Relaxed crystal structures

AgOsF6 (P42/mcm), relaxed in r2SCAN:
{"group": "P4_2/mcm", "cell": {"a": 4.976, "c": 9.215}, "sites": [["Ag", "2b", 0, 0, 0.25], ["Os", "2c", 0.5, 0.5, 0], ["F", "4i", 0.2307, 0.2307, 0], ["F", "8o", 0.3076, 0.3076, 0.3568]]}

Li2RhF6 (P42/mnm), relaxed in r2SCAN:
{"group": "P4_2/mnm", "cell": {"a": 4.61, "c": 9.04}, "sites": [["Rh", "2a", 0, 0, 0], ["Li", "4e", 0, 0, 0.3338], ["F", "4f", 0.2916, 0.2916, 0], ["F", "8j", 0.3042, 0.3042, 0.3401]]}

Li3CuF6 (R3), relaxed in r2SCAN:
{"group": "R3", "cell": {"a": 4.939, "c": 13.498}, "sites": [["Li", "3a", 0, 0, 0], ["Li", "3a", 0, 0, 0.2856], ["Li", "3a", 0, 0, 0.7964], ["Cu", "3a", 0, 0, 0.4882], ["F", "9b", -0.0029, 0.3575, 0.2291], ["F", "9b", 0.9703, 0.6326, 0.7345]]}

Li2AgF4 (I4/mmm), relaxed in r2SCAN:
{"group": "I4/mmm", "cell": {"a": 6.729, "c": 5.282}, "sites": [["Ag", "2a", 0, 0, 0], ["Li", "4d", 0, 0.5, 0.25], ["F", "8i", 0.3067, 0, 0]]}

LiAg2F6 (Pc), relaxed in r2SCAN:
{"group": "Pn", "cell": {"a": 4.798, "b": 4.645, "c": 10.746, "beta": 98.91}, "sites": [["Li", "2a", 0, 0.2615, 0], ["Ag", "2a", 0.036, 0.2388, 0.3298], ["Ag", "2a", 0.0142, 0.2638, 0.6574], ["F", "2a", 0.2967, 0.5574, 0.0089], ["F", "2a", 0.3166, 0.5637, 0.3459], ["F", "2a", 0.3079, 0.5723, 0.6653], ["F", "2a", 0.7465, 0.9473, 0.987], ["F", "2a", 0.7356, 0.915, 0.3097], ["F", "2a", 0.7396, 0.9491, 0.6491]]}

OsN2F4 (C2/m), relaxed in r2SCAN:
{"group": "C2/m", "cell": {"a": 7.536, "b": 7.491, "c": 8.268, "beta": 101.98}, "sites": [["Os", "4i", 0.2957, 0, 0.2065], ["N", "8j", 0.2597, 0.1911, 0.0426], ["F", "8j", 0.3315, 0.1701, 0.3736], ["F", "4i", 0.5443, 0, 0.2023], ["F", "4i", 0.0441, 0, 0.1979]]}

Li2AgF6 (P42/mnm), relaxed in r2SCAN:
{"group": "P4_2/mnm", "cell": {"a": 4.75, "c": 8.924}, "sites": [["Ag", "2a", 0, 0, 0], ["Li", "4e", 0, 0, 0.3418], ["F", "4f", 0.3101, 0.3101, 0], ["F", "8j", 0.3104, 0.3104, 0.337]]}

Li2AgF6 (C2/m), relaxed in r2SCAN:
{"group": "C2/m", "cell": {"a": 5.034, "b": 8.438, "c": 4.498, "beta": 88.9}, "sites": [["Ag", "2a", 0, 0, 0], ["Li", "4h", 0, 0.339, 0.5], ["F", "4i", 0.3399, 0, 0.2622], ["F", "8j", 0.8446, 0.1639, 0.2485]]}

Li2AgF6 (C2/m), relaxed in HSE06:
{"group": "C2/m", "cell": {"a": 5.09, "b": 8.513, "c": 4.522, "beta": 89.67}, "sites": [["Ag", "2a", 0, 0, 0], ["Li", "4h", 0, 0.3404, 0.5], ["F", "4i", 0.3356, 0, 0.264], ["F", "8j", 0.8493, 0.1601, 0.2446]]}

OsIF5 (C2/m), relaxed in r2SCAN:
{"group": "C2/m", "cell": {"a": 6.037, "b": 9.488, "c": 9.4, "beta": 90.86}, "sites": [["Os", "4i", 0.2912, 0, 0.2713], ["I", "4i", 0.8954, 0, 0.1283], ["F", "4i", 0.5787, 0, 0.3526], ["F", "8j", 0.3887, 0.1382, 0.1413], ["F", "8j", 0.1896, 0.1397, 0.393]]}

Li2CuF6 (P42/mnm), relaxed in r2SCAN:
{"group": "P4_2/mnm", "cell": {"a": 4.625, "c": 8.566}, "sites": [["Cu", "2a", 0, 0, 0], ["Li", "4e", 0, 0, 0.3427], ["F", "4f", 0.2913, 0.2913, 0], ["F", "8j", 0.3157, 0.3157, 0.3464]]}

Li2AuF6 (P42/mnm), relaxed in r2SCAN:
{"group": "P4_2/mnm", "cell": {"a": 4.816, "c": 8.963}, "sites": [["Au", "2a", 0, 0, 0], ["Li", "4e", 0, 0, 0.3438], ["F", "4f", 0.3131, 0.3131, 0], ["F", "8j", 0.3118, 0.3118, 0.3364]]}

OsNF5 (P-1), relaxed in r2SCAN:
{"group": "P-1", "cell": {"a": 5.037, "b": 5.097, "c": 8.298, "alpha": 84.54, "beta": 89.38, "gamma": 75.7}, "sites": [["Os", "2i", 0.1995, 0.1652, 0.2482], ["N", "2i", 0.0419, 0.0376, 0.0516], ["F", "2i", 0.3404, 0.272, 0.4243], ["F", "2i", 0.258, 0.4638, 0.1133], ["F", "2i", 0.1334, 0.8602, 0.3679], ["F", "2i", 0.8477, 0.3677, 0.2884], ["F", "2i", 0.5465, 0.961, 0.1911]]}

OsI2F4 (C2/m), relaxed in r2SCAN:
{"group": "C2/m", "cell": {"a": 6.357, "b": 7.999, "c": 6.319, "beta": 100.21}, "sites": [["Os", "2a", 0, 0, 0], ["I", "4i", 0.2067, 0, 0.6693], ["F", "4g", 0, 0.2357, 0], ["F", "4i", 0.2606, 0, 0.2026]]}

LiOsBrF5 (P4/n), relaxed in r2SCAN:
{"group": "P4/n", "origin": 2, "cell": {"a": 5.29, "c": 9.678}, "sites": [["Os", "2c", 0.25, 0.25, 0.2249], ["Br", "2c", 0.25, 0.25, 0.4693], ["F", "2c", 0.25, 0.25, 0.0253], ["Li", "2c", 0.25, 0.25, 0.8327], ["F", "8g", 0.5487, 0.4482, 0.2164]]}

LiOsIF5 (P4/n), relaxed in r2SCAN:
{"group": "P4/n", "origin": 2, "cell": {"a": 5.323, "c": 9.952}, "sites": [["Os", "2c", 0.25, 0.25, 0.2223], ["I", "2c", 0.25, 0.25, 0.4789], ["F", "2c", 0.25, 0.25, 0.0273], ["Li", "2c", 0.25, 0.25, 0.8416], ["F", "8g", 0.5436, 0.4542, 0.2133]]}

LiOsIF5 (P-1), relaxed in r2SCAN:
{"group": "P-1", "cell": {"a": 5.307, "b": 5.033, "c": 11.169, "alpha": 82.08, "beta": 86.26, "gamma": 90.28}, "sites": [["Os", "2i", 0.2567, 0.1855, 0.1862], ["I", "2i", 0.2658, 0.2758, 0.4068], ["Li", "2i", 0.2408, 0.2814, 0.8603], ["F", "2i", 0.2462, 0.1148, 0.0202], ["F", "2i", 0.5572, 0.3885, 0.1362], ["F", "2i", 0.0613, 0.4939, 0.1408], ["F", "2i", 0.9562, -0.0268, 0.221], ["F", "2i", 0.4536, 0.8712, 0.2146]]}

LiOsBr2F4 (I4/m), relaxed in r2SCAN:
{"group": "I4/m", "cell": {"a": 5.315, "c": 11.236}, "sites": [["Os", "2a", 0, 0, 0], ["Li", "2b", 0, 0, 0.5], ["Br", "4e", 0, 0, 0.2148], ["F", "8h", 0.2988, 0.2005, 0]]}

OsBrF5 (P4/n), relaxed in r2SCAN:
{"group": "P4/n", "origin": 2, "cell": {"a": 5.305, "c": 9.033}, "sites": [["Os", "2c", 0.25, 0.25, 0.2335], ["Br", "2c", 0.25, 0.25, 0.4986], ["F", "2c", 0.25, 0.25, 0.0275], ["F", "8g", 0.0482, 0.5693, 0.7711]]}
